Relaxed structures: amorphous Si52B32P16 oxide

A learned potential made each cell by melting and quenching, and DFT then relaxed it at 0 K.

A cell of the glass, with its volume free (B10O64P6Si17), relaxed in r2SCAN+rVV10:
97
Lattice="11.232 0 0 0 11.232 0 0 0 11.232" pbc="T T T"
Si 6.671 3.584 0.06
O 5.365 4.534 0.09
O 0.502 8.456 0.413
B 5.611 1.136 0.822
O 7.866 4.392 0.762
O 6.41 2.226 0.888
O 3.106 8.303 0.883
Si 8.802 5.643 1.143
O 3.055 4.447 1.393
O 0.826 3.507 1.512
O 10.29 5.094 1.458
Si 1.615 8.107 1.513
O 4.603 0.967 1.797
B 10.803 3.862 1.756
B 2.083 3.701 2.17
O 1.456 6.682 2.2
O 9.863 2.965 2.306
O 2.64 2.308 2.441
O 8.203 6.439 2.442
O 10.301 0.425 2.605
O 1.414 9.211 2.749
P 4.018 1.904 2.889
O 4.966 3.125 2.977
O 5.773 7.487 2.991
P 10.021 1.71 3.208
O 6.828 0.171 3.289
O 6.296 4.958 3.414
Si 6.946 6.434 3.433
O 1.907 4.365 3.455
Si 1.982 5.939 3.551
O 3.694 9.105 3.718
B 5.519 3.977 3.92
O 3.485 6.488 3.875
O 8.657 1.807 4.036
Si 4.513 7.709 3.968
P 2.225 9.512 4.01
O 4.005 1.23 4.25
O 11.062 2.247 4.284
O 2.176 10.973 4.264
P 7.527 0.748 4.421
O 1.036 6.444 4.782
O 7.316 6.871 4.987
B 2.912 0.723 5.125
O 5.321 3.789 5.245
O 1.689 8.712 5.208
O 6.671 1.609 5.385
O 1.938 1.78 5.426
O 8.211 10.919 5.353
O 5.078 7.865 5.482
P 0.427 1.547 5.592
B 0.987 7.527 5.573
O 11.153 0.184 5.807
P 6.344 7.252 6.197
O 3.462 0.154 6.297
Si 6.015 2.786 6.31
B 8.737 11.191 6.616
O 11.197 2.522 6.74
O 0.307 7.539 6.726
O 6.982 8.516 6.834
O 8.88 1.264 6.978
O 6.017 6.17 7.103
O 7.12 3.577 7.156
O 4.97 2.101 7.305
O 8.835 10.176 7.513
Si 3.868 0.954 7.639
Si 10.016 2.064 7.801
Si 7.73 9.183 8.134
O 2.591 1.716 8.275
Si 0.369 7.244 8.312
O 9.362 3.376 8.443
Si 7.832 3.913 8.56
O 1.729 6.452 8.647
O 4.445 11.166 8.74
O 10.566 1.082 8.932
O 10.372 6.356 8.854
O 1.648 4.089 9.049
O 7.93 5.467 8.955
O 8.422 8.059 9.013
O 0.297 8.693 9.025
O 6.714 10.001 9.066
B 2.18 5.338 9.299
Si 2.191 2.623 9.545
Si 8.911 6.615 9.497
O 7.05 3.17 9.769
Si 5.382 10.464 9.841
B 0.182 0.842 9.96
O 3.186 5.514 10.207
O 2.403 9.624 10.262
O 1.082 1.78 10.362
Si 0.788 9.429 10.36
O 3.473 2.904 10.504
O 4.69 9.169 10.546
O 0.108 10.855 10.569
O 5.714 0.253 11.043
B 3.409 9.02 10.967
O 8.918 6.64 11.114
Si 3.767 4.36 11.209

A cell of the glass, with its volume free (B10O64P6Si17), relaxed in r2SCAN+rVV10:
97
Lattice="10.9534 0 0 0 10.9534 0 0 0 10.9534" pbc="T T T"
O 7.281 0.323 0.013
B 4.604 1.984 0.047
O 8.253 6.948 0.015
Si 2.235 0.391 0.177
O 7.341 2.861 0.2
O 3.538 5.187 0.431
O 6.014 4.811 0.572
O 2.941 10.065 0.811
O 5.113 7.159 0.93
O 10.433 7.941 1.001
O 1.122 1.114 1.106
O 5.096 2.663 1.107
B 6.303 3.492 1.091
P 4.886 5.738 1.117
Si 0.349 2.503 1.203
Si 0.714 6.942 1.211
Si 8.833 7.827 1.273
O 8.13 9.274 1.324
O 2.161 7.599 1.503
Si 7.236 10.577 1.524
O 9.888 2.304 1.925
O 1.261 3.619 1.89
Si 2.496 9.087 2.025
O 5.723 10.372 1.982
O 6.95 3.574 2.442
O 0.296 5.952 2.429
O 7.913 0.686 2.513
O 1.061 9.619 2.519
O 4.764 5.248 2.613
O 8.561 7.063 2.678
O 3.749 0.851 3.127
Si 9.247 1.36 3.08
Si 1.113 4.736 3.074
O 3.679 9.154 3.102
Si 4.679 10.438 3.244
B 3.837 4.527 3.354
B 7.306 4.254 3.454
O 2.612 5.087 3.491
O 10.285 0.259 3.586
O 9.879 8.667 3.823
Si 0.07 9.786 3.765
O 4.193 3.356 3.933
B 9.124 7.511 3.879
O 0.295 4.011 4.287
Si 3.551 1.911 4.357
O 8.894 2.272 4.372
O 1.895 2.137 4.506
O 7.692 4.855 4.471
O 5.422 10.477 4.646
O 8.9 6.909 5.045
O 1.023 9.878 5.03
O 1.042 6.81 5.055
P 0.992 3.087 5.361
B 9.414 2.039 5.612
B 8.253 5.772 5.61
O 4.147 1.314 5.697
O 10.764 2.205 5.89
B 4.679 10.898 5.865
O 3.552 9.94 6.073
Si 2.001 9.8 6.292
O 1.671 3.804 6.432
O 9.239 4.963 6.374
O 7.142 6.101 6.433
P 1.435 6.925 6.454
O 8.633 1.534 6.587
O 6.388 8.658 6.74
O 2.832 6.289 6.76
O 1.615 8.368 7.023
O 5.616 10.907 6.967
B 6.543 9.962 7.139
Si 6.428 7.18 7.347
O 1.406 10.942 7.254
O 0.416 6.314 7.486
Si 10.057 5.377 7.669
O 4.95 6.647 7.679
O 7.749 10.292 7.769
Si 8.588 0.675 7.944
B 3.645 6.494 7.859
O 10.62 4.002 8.405
O 10.057 0.426 8.563
Si 0.709 0.48 8.566
O 1.161 2.071 8.65
O 7.116 7.302 8.845
O 9.164 5.968 8.888
O 7.84 1.717 9.014
O 3.095 6.509 9.12
P 0.715 3.361 9.283
O 9.375 8.471 9.26
O 1.995 4.166 9.494
P 8.537 7.294 9.455
O 5.498 1.694 9.923
O 1.404 10.796 9.856
Si 2.453 5.584 10.237
P 7.003 1.666 10.276
O 0.016 3.066 10.624
O 3.342 1.535 10.825
O 1.033 6.083 10.815
